Trigonal Ta3Fe7CoSn from first principles

This crystal was derived from Ta3Fe8Sn (R3m; itself a constructed crystal) by replacing 12.5% of the Fe by Co in an ordered pattern.

We optimised the atoms and lattice with plane-wave PBEsol in VASP, keeping the symmetry. We then ran r2SCAN (VASP) on the result. For comparison we relaxed it with the machine-learned potential PET-OMat-S.

Computing times, on virtual CPUs of a shared AMD EPYC server
Method | k-points | One run
PBEsol (VASP) | 7×7×7 | not given
r2SCAN (VASP) | 7×7×7 | not given
PET-OMat-S | n/a | under 1 s on 1 CPU
PBEsol+DMFT (w2dynamics) | 8×8×8 | 18 min on 16 CPUs
One run is the wall time to compute the 12-atom cell from scratch, at fixed geometry with those k-points, plus any analysis of its bands, orbitals and charges, which differs between methods. DMFT's k-points and times are for primitive cells, which can have fewer atoms, and one run covers its bands and all the iterations of its loop.

The density of states is a broadened average over interpolated bands, and can be 20% or more from the value at the Fermi level itself. The spins were started parallel, and another order may lie lower.

Property | PBEsol | PET-OMat-S | r2SCAN
Formation energy (eV/atom) | −0.193 | −0.153 | n/a
Spin moment per atom (μB) | 0.89 | n/a | 1.30
Volume per atom (Å³) | 12.74 | 13.36 | n/a
Bulk modulus (GPa) | n/a | 135 | n/a
Density of states within 0.4 eV of E_F (states/eV per atom) | 1.09 | n/a | 0.83

It has no band gap in PBEsol, and the states at the Fermi level are mainly Fe d. Dynamical mean-field theory (PBEsol+DMFT in w2dynamics; U = 7.3 eV and J = 0.88 eV on Co d; U = 6.6 eV and J = 0.82 eV on Fe d) describes the paramagnet at 600 K. Such results depend on U and J. The paramagnet is a metal whose quasiparticles are damped, so its mass enhancement is rough. It has a mass enhancement of 2.0 and unscreened d moments of up to 0.9 μB.

At 0 K, PET-OMat-S finds no imaginary vibration in a supercell of 48 atoms. Its PBEsol energy of mixing from Ta3Fe8Sn and Ta3Co8Sn in the R3m structure is +5 meV/atom.

Trigonal, R3m (No. 160, hexagonal axes), with a = 4.752 Å, c = 23.455 Å
Co 3a (0, 0, 0.3106)
Fe 3a (0, 0, 0.8109), 9b (0.0020, 0.5010, 0.0627), 9b (0.3329, 0.1664, 0.2260)
Sn 3a (0, 0, 0.6247)
Ta 3a (0, 0, 0.9995), 3a (0, 0, 0.1228), 3a (0, 0, 0.4990)